Relaxed crystal structures

FeV2O4 (I41/amd), relaxed in r2SCAN:
{"group": "I4_1/amd", "origin": 2, "cell": {"a": 6.154, "c": 7.797}, "sites": [["Fe", "4a", 0, 0.75, 0.125], ["V", "8d", 0, 0, 0.5], ["O", "16h", 0, 0.0342, 0.2443]]}

FeCr2O4 (I41/amd), relaxed in r2SCAN:
{"group": "I4_1/amd", "origin": 2, "cell": {"a": 5.975, "c": 8.148}, "sites": [["Fe", "4a", 0, 0.75, 0.125], ["Cr", "8d", 0, 0, 0.5], ["O", "16h", 0, 0.028, 0.2568]]}

FeTc2O4 (Imm2), relaxed in r2SCAN:
{"group": "Imm2", "cell": {"a": 5.79, "b": 6.121, "c": 8.804}, "sites": [["Fe", "2a", 0, 0, 0], ["Fe", "2b", 0, 0.5, 0.2594], ["Tc", "4c", 0.2171, 0, 0.3968], ["Tc", "4d", 0, 0.2644, 0.6422], ["O", "4c", 0.2263, 0, 0.6384], ["O", "4c", 0.2424, 0, 0.1549], ["O", "4d", 0, 0.2646, 0.4064], ["O", "4d", 0, 0.2772, 0.8804]]}
